Relaxed structures from a DFT study of F on O's site in amorphous In-Ga-Zn oxide (In:Ga:Zn = 2:1:2)

They can include metastable forms and reference structures, such as a clean host or a free molecule. Learned potentials proposed many of the starting structures, and made any amorphous part.

A periodic cell (FGa14In28O90Zn28, charge +1), relaxed in r2SCAN:
161
Lattice="12.618 0 0 0 12.618 0 0 0 12.618" pbc="T T T"
O 8.536 6.763 0.012
Zn 5.787 4.324 0.12
In 1.635 9.405 0.169
Ga 6.8 7.26 0.328
O 4.35 3.156 0.695
O 7.585 3.668 0.75
In 10.652 7.984 0.724
O 9.458 9.885 0.715
In 9.354 4.934 0.763
O 11.287 5.885 0.781
O 2.957 7.922 0.882
O 12.266 12.556 0.894
Zn 5.313 1.568 1.129
O 5.586 6.021 1.107
O 12.32 9.337 1.229
O 6.464 8.765 1.31
O 1.327 5.111 1.42
O 7.071 11.598 1.429
Ga 8.249 0.455 1.477
In 10.937 11.171 1.63
Zn 2.793 3.672 1.715
Ga 7.839 9.933 1.658
O 1.803 1.923 1.755
In 4.267 9.39 1.81
O 2.231 10.51 2.092
Zn 12.349 1.492 2.151
O 6.987 1.552 2.263
Zn 12.236 4.803 2.324
Zn 2.393 6.573 2.309
O 11.35 3.078 2.43
O 9.688 0.062 2.505
O 4.454 0.655 2.637
Ga 7.566 3.31 2.691
O 10.245 7.653 2.73
In 2.367 0.003 2.787
O 8.671 4.963 2.751
Zn 5.892 11.964 3.035
O 3.42 4.873 3.136
Zn 5.244 5.707 3.15
In 0.71 9.447 3.176
O 4.071 7.683 3.258
O 8.48 9.759 3.372
O 5.189 10.192 3.492
O 0.47 0.392 3.578
O 1.162 7.427 3.607
O 11.469 10.494 3.602
Ga 9.653 6.192 3.658
O 6.066 3.684 3.827
Zn 4.742 2.102 3.937
O 11.256 5.35 4.061
Zn 8.919 0.633 4.225
O 8.652 2.624 4.193
Zn 10.619 3.274 4.18
O 6.327 6.777 4.353
Ga 5.429 8.487 4.379
In 10.217 8.966 4.362
O 7.265 12.087 4.546
Ga 2.871 4.378 4.847
O 3.132 12.46 4.76
Zn 2.894 7.495 4.93
O 1.233 10.265 5.013
Ga 7.807 10.359 4.95
In 12.063 12.03 5.036
O 1.068 4.431 5.108
In 0.073 6.406 5.227
O 9.178 7.112 5.204
O 3.417 2.663 5.301
O 10.183 0.32 5.616
O 6.764 9.064 5.631
F 5.785 1.538 5.678
In 7.194 3.277 5.666
O 3.653 5.78 5.75
In 3.216 10.662 5.735
Ga 7.468 6.824 5.808
O 4.131 8.768 5.776
Zn 2.164 1.002 5.876
O 11.541 8.232 5.872
O 9.328 10.035 6.018
O 10.969 3.296 6.087
Zn 6.236 12.274 6.178
O 8.133 5.019 6.448
O 1.546 7.423 6.372
O 0.321 1.03 6.459
In 0.573 9.279 6.822
In 0.426 3.463 6.889
O 4.897 11.187 6.92
Zn 10.043 1.871 6.998
In 10.153 5.087 7.032
Zn 5.103 5.694 6.976
O 11.851 11.04 6.962
Zn 9.548 11.683 7.094
O 12.219 5.507 7.206
Zn 5.482 9.168 7.179
O 8.111 2.205 7.3
O 5.835 3.905 7.325
O 6.409 7.073 7.282
In 4.15 2.654 7.455
Zn 2.476 6.09 7.465
O 7.594 11.973 7.521
In 10.223 8.752 7.618
O 2.192 10.312 7.595
O 2.925 0.967 7.73
O 2.528 4.06 7.784
Ga 12.251 0.006 7.883
O 10.47 0.404 8.347
O 10.174 6.793 8.369
Zn 4.352 12.32 8.368
Ga 7.424 0.997 8.568
O 5.563 1.235 8.626
O 9.868 3.873 8.721
In 7.73 4.071 8.668
O 4.241 6.251 8.747
O 12.212 8.538 8.692
O 0.099 2.613 8.751
Ga 12.211 6.589 8.769
O 5.938 9.191 9.038
O 9.206 9.836 8.996
O 1.44 6.41 9.096
Zn 7.444 10.589 9.05
O 0.7 12.355 9.338
In 6.085 7.071 9.428
In 1.763 1.6 9.473
In 2.114 10.619 9.575
O 7.731 5.875 9.725
O 3.481 2.637 9.891
In 3.441 4.693 9.89
O 8.148 12.565 9.92
O 7.446 2.509 10.03
O 3.963 11.496 10.05
Ga 9.941 0.155 10.207
In 11.373 3.389 10.241
O 11.691 5.637 10.325
O 3.076 8.889 10.416
In 9.622 6.274 10.484
Ga 2.117 7.382 10.458
In 5.407 2.274 10.593
Zn 11.999 9.08 10.601
O 5.379 4.376 10.825
O 11.112 1.388 10.918
In 5.077 9.716 10.951
O 10.689 11.268 10.991
Zn 9.221 9.893 11.089
O 10.371 8.206 11.236
O 0.768 10.424 11.198
O 7.163 10.372 11.155
O 2.724 5.878 11.45
O 1.947 0.691 11.504
O 0.565 3.547 11.511
O 9.705 4.137 11.495
O 5.616 7.602 11.476
In 12.494 12.386 11.465
O 0.676 7.711 11.623
Zn 8.467 2.634 11.726
Zn 7.106 12.224 11.689
Zn 3.662 12.328 11.837
O 5.412 0.685 11.962
In 0.435 5.571 12.113
O 8.521 0.834 12.359
Zn 1.447 2.26 12.543
Zn 4.119 6.675 12.52
O 3.978 10.503 12.616

A periodic cell (FGa14In28O90Zn28, charge +1), relaxed in HSE06:
161
Lattice="12.618 0 0 0 12.618 0 0 0 12.618" pbc="T T T"
O 8.527 6.756 0.006
Zn 5.77 4.317 0.142
In 1.589 9.38 0.135
Ga 6.797 7.267 0.314
In 10.656 7.981 0.701
O 9.469 9.886 0.713
O 4.358 3.166 0.779
O 7.579 3.685 0.777
In 9.345 4.948 0.765
O 11.279 5.898 0.751
O 2.928 7.945 0.878
O 12.219 12.534 0.886
Zn 5.298 1.546 1.141
O 5.566 6.04 1.076
O 12.325 9.305 1.221
O 6.472 8.76 1.302
O 1.329 5.144 1.422
O 7.068 11.589 1.421
Ga 8.238 0.446 1.488
Ga 7.839 9.928 1.643
In 10.926 11.168 1.638
O 1.83 1.903 1.653
Zn 2.749 3.672 1.755
In 4.237 9.393 1.79
Zn 12.423 1.518 2.058
O 2.215 10.529 2.051
O 6.983 1.549 2.265
Zn 12.22 4.81 2.287
Zn 2.363 6.595 2.319
O 11.389 3.075 2.434
O 9.661 0.026 2.515
O 4.445 0.649 2.668
Ga 7.564 3.302 2.697
O 10.258 7.65 2.704
In 2.355 0.017 2.785
O 8.74 4.923 2.767
Zn 5.881 11.942 3.021
Zn 5.192 5.773 3.118
O 3.396 4.868 3.175
In 0.733 9.434 3.152
O 4.039 7.676 3.256
O 8.503 9.768 3.34
O 5.158 10.178 3.455
O 0.468 0.422 3.58
O 1.151 7.42 3.639
O 11.502 10.486 3.582
Ga 9.677 6.203 3.658
Zn 4.787 2.127 3.917
O 6.094 3.675 3.855
Zn 10.57 3.296 4.133
O 11.277 5.358 4.065
Zn 8.899 0.599 4.226
O 8.642 2.591 4.195
O 6.298 6.803 4.331
In 10.236 8.969 4.325
Ga 5.402 8.504 4.367
O 7.243 12.063 4.539
O 3.075 12.446 4.771
Ga 2.872 4.377 4.877
Ga 7.832 10.346 4.918
Zn 2.878 7.488 4.969
O 1.281 10.175 4.991
In 12.022 12.049 4.992
O 9.152 7.18 5.142
O 1.087 4.401 5.232
O 3.443 2.667 5.295
In 0.063 6.393 5.255
O 10.15 0.251 5.622
O 6.743 9.099 5.599
F 5.788 1.554 5.733
In 7.246 3.306 5.673
In 3.198 10.658 5.745
O 3.642 5.754 5.815
Ga 7.461 6.835 5.761
O 4.123 8.775 5.771
Zn 2.168 1.022 5.89
O 11.543 8.229 5.851
O 9.347 10.028 5.967
O 10.846 3.276 6.079
Zn 6.243 12.252 6.172
O 8.163 5.065 6.329
O 1.529 7.374 6.406
O 0.318 1.106 6.476
In 0.227 3.374 6.827
In 0.585 9.258 6.802
Zn 9.969 1.772 6.932
O 11.932 11.063 6.887
O 4.872 11.203 6.912
Zn 5.113 5.708 7.035
In 10.089 5.068 7.088
O 12.145 5.476 7.197
Zn 5.493 9.181 7.161
Zn 9.53 11.578 7.213
O 8.095 2.231 7.347
In 4.279 2.644 7.327
O 5.923 3.939 7.332
O 6.433 7.095 7.258
Zn 2.494 6.024 7.508
In 10.223 8.712 7.559
O 2.172 10.315 7.602
O 7.548 12.023 7.557
O 2.97 1.044 7.749
Ga 12.271 12.607 7.856
O 2.821 3.994 8.011
O 10.503 0.398 8.325
O 10.13 6.807 8.364
Zn 4.342 12.328 8.365
Ga 7.392 1.021 8.611
O 12.194 8.509 8.649
O 5.505 1.295 8.672
O 0.147 2.743 8.768
O 9.814 3.937 8.804
In 7.688 4.045 8.766
O 4.276 6.285 8.805
Ga 12.201 6.567 8.75
O 9.309 10.024 8.804
O 5.975 9.208 9.024
O 1.42 6.381 9.079
Zn 7.481 10.596 9.068
O 0.737 12.411 9.298
In 1.788 1.661 9.417
In 6.108 7.107 9.408
In 2.114 10.639 9.577
O 7.718 5.887 9.729
In 3.507 4.652 9.935
O 8.175 12.589 9.927
O 3.984 11.472 10.031
O 7.385 2.476 10.08
Ga 9.973 0.163 10.173
In 11.391 3.401 10.293
O 11.669 5.65 10.318
Ga 2.13 7.365 10.413
O 3.065 8.889 10.396
O 3.225 2.634 10.518
In 9.618 6.25 10.473
In 5.31 2.232 10.633
Zn 11.992 9.052 10.555
O 5.413 4.31 10.819
O 11.137 1.388 10.884
In 5.085 9.71 10.923
O 10.702 11.286 10.973
Zn 9.245 9.945 11.14
O 7.208 10.373 11.131
O 10.336 8.224 11.21
O 0.748 10.405 11.16
O 2.746 5.892 11.427
O 1.92 0.536 11.519
O 9.693 4.13 11.521
O 5.633 7.624 11.456
In 12.51 12.399 11.473
O 0.514 3.556 11.597
O 0.68 7.689 11.582
Zn 7.124 12.23 11.692
Zn 8.444 2.633 11.753
Zn 3.651 12.271 11.841
O 5.399 0.653 11.982
In 0.446 5.57 12.106
Zn 1.789 2.301 12.329
O 8.52 0.836 12.383
Zn 4.109 6.732 12.494
O 4.037 10.47 12.597

A periodic cell (FGa14In28O90Zn28, charge -1), relaxed in r2SCAN:
161
Lattice="12.618 0 0 0 12.618 0 0 0 12.618" pbc="T T T"
O 4.142 10.464 0.019
O 8.603 6.723 0.117
Ga 6.845 7.219 0.37
Zn 5.785 4.182 0.492
O 11.346 5.936 0.703
In 10.648 7.98 0.726
O 7.692 3.629 0.83
In 9.494 4.846 0.831
O 9.475 9.863 0.756
O 12.175 0.002 0.85
O 3.002 7.914 0.887
Zn 5.32 1.371 1.05
O 12.351 9.299 1.144
O 5.599 6.023 1.157
O 4.489 3.08 1.446
O 1.338 5.168 1.367
O 6.495 8.717 1.36
Ga 8.235 0.418 1.511
O 7.079 11.552 1.454
O 1.721 2.013 1.589
In 10.943 11.197 1.569
Ga 7.849 9.899 1.696
Zn 2.656 3.707 1.78
In 4.271 9.398 1.84
Zn 12.334 1.612 1.982
O 2.226 10.503 1.979
Zn 12.245 4.886 2.245
O 6.938 1.492 2.266
O 11.238 3.182 2.257
Zn 2.391 6.63 2.315
O 9.675 0.034 2.532
O 4.371 0.476 2.489
In 2.281 0.041 2.629
Ga 7.563 3.25 2.704
O 8.82 4.867 2.843
O 10.259 7.647 2.775
In 0.753 9.448 3.085
Zn 5.87 11.978 3.092
O 3.345 5.018 3.162
Zn 5.262 5.69 3.166
O 4.029 7.724 3.334
O 8.472 9.647 3.41
O 0.403 0.505 3.486
Zn 4.657 2.303 3.466
O 5.209 10.177 3.532
O 11.527 10.537 3.537
O 1.125 7.435 3.591
O 6.075 3.827 3.687
Ga 9.679 6.204 3.72
Zn 10.392 3.351 3.981
O 11.322 5.363 3.997
O 8.529 2.543 4.223
Zn 8.908 0.572 4.258
In 10.294 9.038 4.319
O 6.323 6.805 4.361
Ga 5.42 8.497 4.428
O 7.325 11.986 4.533
O 2.94 12.396 4.646
Ga 2.868 4.396 4.825
O 3.353 2.648 4.961
Zn 2.898 7.477 5.007
O 1.23 10.175 4.984
Ga 7.823 10.287 4.988
In 12.113 12.09 4.992
F 5.696 1.261 5.087
O 1.087 4.483 5.224
In 0.039 6.449 5.205
O 9.171 6.885 5.379
O 10.197 0.28 5.634
In 6.939 3.183 5.643
Zn 2.26 1.137 5.746
O 6.764 9.036 5.711
In 3.191 10.684 5.699
O 11.527 8.252 5.838
O 4.114 8.785 5.823
O 10.686 3.333 5.932
O 3.621 5.698 5.919
Ga 7.361 6.71 5.872
O 9.383 10.016 5.997
Zn 6.257 12.304 6.137
O 0.37 1.154 6.407
O 1.521 7.372 6.39
In 0.051 3.373 6.636
O 7.853 4.927 6.574
In 0.584 9.281 6.824
Zn 9.889 1.838 6.918
O 4.878 11.231 6.873
O 11.984 11.152 6.944
In 9.945 5.148 6.984
In 4.518 2.751 7.136
O 12.05 5.501 7.124
Zn 5.438 9.226 7.212
Zn 9.614 11.618 7.196
O 8.01 2.194 7.307
Zn 4.957 5.678 7.278
O 6.284 7.062 7.33
Zn 2.259 5.81 7.442
O 7.592 11.985 7.506
O 3.107 1.151 7.571
In 10.185 8.695 7.576
O 2.201 10.323 7.611
Ga 12.328 0.124 7.886
O 2.79 3.896 8.067
O 10.522 0.459 8.334
Zn 4.326 12.373 8.322
O 10.057 6.798 8.389
O 5.534 4.233 8.499
Ga 7.434 0.984 8.597
O 0.018 2.779 8.602
O 12.155 8.49 8.604
O 5.572 1.23 8.654
O 9.802 3.907 8.693
Ga 12.143 6.545 8.714
In 7.672 4.092 8.788
O 9.329 10.029 8.856
O 1.357 6.353 9.03
O 5.996 9.236 9.042
Zn 7.497 10.611 9.049
In 1.891 2.044 9.07
O 4.068 6.56 9.072
O 0.882 0.035 9.306
In 6.113 7.128 9.471
In 2.146 10.748 9.583
O 7.712 5.918 9.863
O 8.197 12.546 9.915
In 3.773 4.593 9.951
O 4.046 11.51 10.02
O 7.466 2.454 10.084
Ga 9.985 0.206 10.2
In 11.364 3.426 10.217
Ga 2.425 7.276 10.195
O 11.648 5.654 10.299
Zn 12.11 8.912 10.549
O 3.064 8.959 10.504
In 5.39 2.193 10.556
O 3.235 2.548 10.569
In 9.613 6.275 10.561
O 11.147 1.438 10.891
In 5.131 9.717 10.953
O 10.699 11.352 11.037
Zn 9.316 9.947 11.062
O 7.271 10.332 11.143
O 0.715 10.411 11.081
O 10.386 8.236 11.21
O 5.38 4.152 11.266
O 2.811 5.826 11.404
O 0.83 7.656 11.447
In 12.572 12.438 11.443
O 0.559 3.548 11.459
O 9.704 4.128 11.509
O 5.668 7.607 11.524
Zn 7.19 12.179 11.692
Zn 8.459 2.622 11.766
O 1.974 0.353 11.864
O 5.474 0.607 11.925
Zn 3.712 12.242 11.886
In 0.559 5.585 11.988
Zn 1.775 2.24 12.209
O 8.543 0.814 12.399
Zn 4.146 6.645 12.529
In 1.692 9.319 12.614

A periodic cell (FGa14In28O90Zn28, charge -1), relaxed in HSE06:
161
Lattice="12.618 0 0 0 12.618 0 0 0 12.618" pbc="T T T"
O 4.17 10.463 0.014
O 8.584 6.744 0.116
Ga 6.83 7.232 0.367
Zn 5.773 4.19 0.512
O 11.325 5.939 0.704
In 10.653 7.983 0.729
O 7.684 3.649 0.846
In 9.445 4.9 0.813
O 9.496 9.87 0.763
O 12.141 12.605 0.824
O 2.989 7.922 0.885
Zn 5.328 1.365 1.069
O 5.585 6.038 1.147
O 12.361 9.279 1.156
O 6.507 8.729 1.347
O 1.334 5.166 1.361
Ga 8.243 0.417 1.507
O 4.496 3.074 1.474
O 7.097 11.553 1.458
O 1.743 1.985 1.586
In 10.949 11.194 1.595
Ga 7.86 9.902 1.691
Zn 2.649 3.694 1.803
In 4.26 9.399 1.828
Zn 12.368 1.579 1.98
O 2.227 10.499 1.975
Zn 12.229 4.861 2.226
O 6.96 1.498 2.268
O 11.298 3.141 2.319
Zn 2.376 6.626 2.32
O 9.672 0.02 2.534
O 4.376 0.457 2.496
In 2.31 0.018 2.663
Ga 7.571 3.253 2.718
O 8.868 4.846 2.841
O 10.254 7.644 2.776
In 0.773 9.441 3.087
Zn 5.879 11.959 3.088
O 3.328 5.019 3.176
Zn 5.248 5.698 3.168
O 4.021 7.727 3.329
O 8.493 9.646 3.399
O 0.419 0.442 3.473
Zn 4.673 2.31 3.473
O 5.22 10.155 3.499
O 11.546 10.521 3.539
O 1.116 7.433 3.593
O 6.095 3.842 3.696
Ga 9.7 6.197 3.725
Zn 10.387 3.35 3.99
O 11.341 5.368 4.004
Zn 8.881 0.567 4.249
O 8.519 2.544 4.246
In 10.305 9.035 4.308
O 6.312 6.81 4.367
Ga 5.409 8.499 4.422
O 7.323 11.96 4.542
O 2.926 12.371 4.676
Ga 2.876 4.395 4.842
O 3.326 2.644 4.913
Zn 2.894 7.483 5.014
O 1.267 10.113 4.982
Ga 7.831 10.266 4.972
In 12.093 12.096 4.978
F 5.704 1.237 5.057
In 0.035 6.45 5.208
O 1.115 4.505 5.32
O 9.16 6.859 5.375
O 10.188 0.261 5.614
Zn 2.277 1.151 5.747
In 6.917 3.186 5.663
O 6.756 9.043 5.698
In 3.176 10.676 5.738
O 11.518 8.249 5.83
O 4.114 8.793 5.818
O 3.63 5.698 5.925
Ga 7.353 6.691 5.868
O 10.674 3.339 5.953
O 9.387 9.999 5.981
Zn 6.248 12.293 6.136
O 0.371 1.179 6.407
O 1.505 7.364 6.384
O 7.846 4.921 6.581
In 0.021 3.377 6.654
In 0.579 9.267 6.81
Zn 9.874 1.809 6.878
O 4.867 11.231 6.887
O 12.017 11.155 6.896
In 9.926 5.148 7.006
O 12.018 5.512 7.124
In 4.545 2.765 7.164
Zn 5.449 9.224 7.206
Zn 9.592 11.603 7.198
O 8.023 2.207 7.327
Zn 4.944 5.698 7.307
O 6.295 7.066 7.334
Zn 2.223 5.769 7.412
O 7.578 12.003 7.517
O 3.122 1.173 7.571
In 10.184 8.689 7.56
O 2.176 10.304 7.626
Ga 12.347 0.107 7.858
O 2.826 3.9 8.079
O 10.547 0.451 8.299
Zn 4.329 12.384 8.331
O 10.037 6.814 8.381
O 5.544 4.253 8.529
Ga 7.43 1.004 8.606
O 0.05 2.833 8.622
O 12.144 8.487 8.589
O 5.572 1.236 8.685
O 9.786 3.964 8.739
Ga 12.148 6.547 8.705
In 7.663 4.104 8.81
O 9.335 10.046 8.808
O 1.361 6.368 9.007
O 5.997 9.233 9.047
Zn 7.502 10.617 9.05
In 1.897 2.043 9.054
O 4.089 6.564 9.093
O 0.889 0.031 9.279
In 6.122 7.138 9.471
In 2.143 10.733 9.589
O 7.711 5.934 9.875
O 8.225 12.583 9.908
In 3.778 4.597 9.954
O 4.03 11.498 10.015
O 7.445 2.476 10.101
Ga 10.016 0.209 10.152
In 11.37 3.436 10.233
Ga 2.432 7.27 10.177
O 11.648 5.666 10.29
In 9.622 6.273 10.531
Zn 12.104 8.903 10.537
O 3.059 8.951 10.502
In 5.377 2.202 10.569
O 3.222 2.555 10.553
O 11.166 1.436 10.856
In 5.128 9.719 10.946
O 10.718 11.352 10.98
Zn 9.326 9.962 11.063
O 0.722 10.4 11.083
O 7.277 10.363 11.119
O 10.376 8.235 11.216
O 5.345 4.138 11.291
O 2.805 5.83 11.39
O 0.822 7.645 11.44
In 12.569 12.426 11.432
O 0.533 3.564 11.491
O 9.71 4.14 11.525
O 5.669 7.624 11.516
Zn 7.196 12.211 11.674
O 1.957 0.353 11.827
Zn 8.456 2.638 11.774
O 5.459 0.622 11.929
Zn 3.7 12.232 11.879
In 0.555 5.59 11.995
Zn 1.761 2.235 12.202
O 8.538 0.831 12.406
Zn 4.138 6.668 12.509
In 1.66 9.289 12.613

A periodic cell (Ga14In28O91Zn28), relaxed in r2SCAN:
161
Lattice="12.618 0 0 0 12.618 0 0 0 12.618" pbc="T T T"
O 8.568 6.728 0.031
Zn 5.817 4.287 0.106
In 1.64 9.388 0.117
Ga 6.825 7.226 0.323
O 4.366 3.166 0.726
In 10.663 7.967 0.702
O 9.464 9.856 0.72
O 7.607 3.653 0.772
In 9.407 4.903 0.802
O 11.32 5.891 0.757
O 2.942 7.903 0.879
O 12.215 12.573 0.929
O 5.599 5.986 1.088
Zn 5.303 1.567 1.166
O 12.338 9.315 1.2
O 6.479 8.713 1.326
O 1.346 5.139 1.438
O 7.069 11.553 1.425
Ga 8.243 0.413 1.516
In 10.928 11.165 1.612
O 1.812 1.956 1.668
Zn 2.77 3.671 1.743
Ga 7.843 9.892 1.666
In 4.249 9.36 1.827
O 2.226 10.516 2.047
Zn 12.414 1.562 2.066
O 6.98 1.523 2.263
Zn 12.249 4.832 2.32
Zn 2.404 6.587 2.339
O 11.343 3.114 2.395
O 9.67 0.005 2.545
O 4.451 0.608 2.625
In 2.338 0.041 2.711
Ga 7.557 3.281 2.7
O 10.264 7.646 2.717
O 8.731 4.921 2.786
Zn 5.886 11.927 3.038
Zn 5.312 5.562 3.143
O 3.41 4.901 3.158
In 0.736 9.44 3.153
O 3.99 7.709 3.294
O 8.478 9.753 3.379
O 5.178 10.164 3.502
O 0.48 0.49 3.613
O 1.133 7.416 3.628
O 11.509 10.504 3.584
Ga 9.662 6.206 3.682
O 6.069 3.719 3.776
Zn 4.804 1.956 4.036
Zn 10.508 3.305 4.1
O 11.264 5.352 4.068
O 8.633 2.551 4.177
Zn 8.912 0.568 4.255
O 6.28 6.77 4.317
In 10.23 8.991 4.331
Ga 5.4 8.466 4.383
O 7.258 12.053 4.538
O 3.096 12.445 4.708
Ga 2.847 4.37 4.835
Zn 2.875 7.489 4.969
O 1.273 10.225 5.006
Ga 7.803 10.347 4.97
In 12.07 12.044 5.022
O 3.325 2.648 5.232
O 1.052 4.445 5.161
O 9.169 7.196 5.176
In 0.043 6.432 5.251
O 6.772 9.023 5.616
O 10.175 0.243 5.651
O 5.765 1.639 5.732
In 7.211 3.208 5.695
Ga 7.457 6.812 5.743
In 3.246 10.677 5.723
Zn 2.155 1.023 5.807
O 4.131 8.751 5.811
O 3.604 5.701 5.876
O 11.562 8.272 5.856
O 9.347 10.043 6.002
O 10.784 3.267 6.051
O 8.155 5.023 6.177
Zn 6.25 12.449 6.174
O 1.542 7.409 6.409
O 0.336 1.118 6.495
In 0.169 3.387 6.722
In 0.611 9.296 6.838
O 4.961 11.192 6.862
Zn 9.978 1.753 6.96
Zn 5.136 5.649 7.023
O 11.962 11.093 6.971
In 10.024 5.068 7.077
In 4.412 2.5 7.202
O 12.109 5.485 7.166
Zn 5.519 9.211 7.16
Zn 9.565 11.59 7.238
O 6.446 7.031 7.267
O 8.137 2.213 7.43
O 5.955 3.947 7.45
Zn 2.55 6.136 7.529
O 7.575 11.996 7.546
O 3.04 0.923 7.648
In 10.223 8.707 7.566
O 2.222 10.355 7.617
Ga 12.315 0.035 7.932
O 2.865 3.722 8.104
O 10.526 0.398 8.381
O 10.112 6.799 8.37
Zn 4.395 12.247 8.356
Ga 7.43 0.968 8.651
O 5.541 1.22 8.728
O 0.069 2.789 8.685
Ga 12.204 6.537 8.741
O 12.217 8.476 8.651
O 9.785 3.998 8.848
O 4.239 6.246 8.794
In 7.648 3.997 8.87
O 9.331 10.001 8.867
O 6.001 9.185 9.014
In 1.881 1.894 9.139
O 1.436 6.309 9.074
Zn 7.495 10.584 9.067
In 6.1 7.078 9.398
O 0.844 12.573 9.364
In 2.162 10.71 9.603
O 7.701 5.866 9.798
In 3.538 4.576 9.946
O 8.199 12.507 9.956
O 4.069 11.46 10.068
Ga 9.989 0.148 10.249
O 7.419 2.392 10.162
In 11.406 3.391 10.298
O 11.694 5.636 10.323
Ga 2.168 7.333 10.398
O 3.088 8.873 10.358
In 9.628 6.217 10.481
O 3.19 2.527 10.625
Zn 12.032 9.014 10.562
In 5.31 2.139 10.665
O 5.457 4.24 10.777
O 11.153 1.39 10.929
In 5.114 9.665 10.93
O 10.739 11.278 11.041
Zn 9.279 9.916 11.105
O 0.751 10.39 11.125
O 10.368 8.203 11.2
O 7.232 10.31 11.15
O 2.782 5.855 11.423
O 9.722 4.089 11.546
O 5.641 7.569 11.466
In 12.582 12.422 11.509
O 0.573 3.517 11.563
O 0.722 7.669 11.57
Zn 7.156 12.161 11.735
Zn 8.493 2.576 11.807
O 1.991 0.338 11.86
Zn 3.727 12.213 11.936
O 5.459 0.591 12.045
In 0.489 5.538 12.108
Zn 1.87 2.228 12.282
O 8.583 0.767 12.404
Zn 4.126 6.678 12.535
O 4.044 10.381 12.611
